Crystal record: HfPd2P2 (P-3m1)

This crystal was modelled from ZrPd2P2 (P-3m1; itself a constructed crystal) by replacing Zr by Hf.

Method
Structure relaxed by r2SCAN in our DFT code. Relaxed separately: the hybrid HSE06 (our DFT code).

Computing times, on virtual CPUs of a shared Intel Xeon server
Method | k-points | One run
r2SCAN (our DFT code) | 12×12×6 | 85 s on 1 CPU
LAK (VASP) | 12×12×6 | not given
MS-B86bl (VASP) | 12×12×6 | not given
HSEsol (our DFT code) | 10×10×5 | 80 s on 4 CPUs
HSE06 (our DFT code) | 10×10×5 | 75 s on 4 CPUs
One run is the wall time to compute the 5-atom cell from scratch, at fixed geometry with those k-points, plus any analysis of its bands, orbitals and charges, which differs between methods.

The formation energy's elemental references include orthorhombic P. The plasma energy is the unscreened one, from the bands' slopes on the Fermi surface, which was sampled on a fine grid of its own, and not on the k-mesh. It is not the plasmon's energy, which is shifted by transitions between bands. Among metals that have been measured, Drude fits to optical data mostly come within 10% of such values for simple and noble metals. They are up to about 40% lower for transition metals and their compounds, and lower still for strongly correlated ones. The mean over directions is a root mean square. Spin-orbit coupling can matter with Hf: in tests on metals with 5d elements, it lowered the plasma energy by 5% typically and 17% at most. The resistivity is only the part that phonons cause in a perfect, ordered crystal, by the Boltzmann equation with harmonic phonons and no thermal expansion. In tests, half of 74 compounds measured 1.1 to 2 times r2SCAN's value, or 1.2 to 2.1 times PBEsol's, in part from their defects. A quarter measured more, carbides often several times as much, and a few about a third less than was computed. Spin-orbit coupling is left out, and can matter with Hf: in tests with Ta, W, Re, Ir and Pt, leaving it out put the resistivity 4 to 36% low. The mean over directions is the inverse of the mean conductivity, and is near a polycrystal's value. HSE06 tends to make a metal's bands too wide and its moments too large, so a GGA is often nearer to measurement.

Properties
Property | r2SCAN | HSE06
Formation energy (eV/atom) | −0.826 | −0.895
Volume per atom (Å³) | 16.36 | 16.37
Resistivity from phonons at 300 K (mean over directions), in μΩ cm | 25.1 | n/a
Drude plasma energy (mean over directions), in eV | 5.88 | n/a

It has no band gap in r2SCAN, and the states at the Fermi level are mainly Pd d and P p. It has none in HSEsol or HSE06 either.

Stability
At 0 K, r2SCAN finds no imaginary vibration in a supercell of 160 atoms.

Structure
The crystal is trigonal (P-3m1). Its primitive cell in POSCAR format:
HfPd2P2
1.0
3.8997 0 0
-1.9499 3.3773 0
0 0 6.2091
P Hf Pd
2 1 2
Direct
0.3333 0.6667 0.7632
0.6667 0.3333 0.2368
0 0 0
0.3333 0.6667 0.3565
0.6667 0.3333 0.6435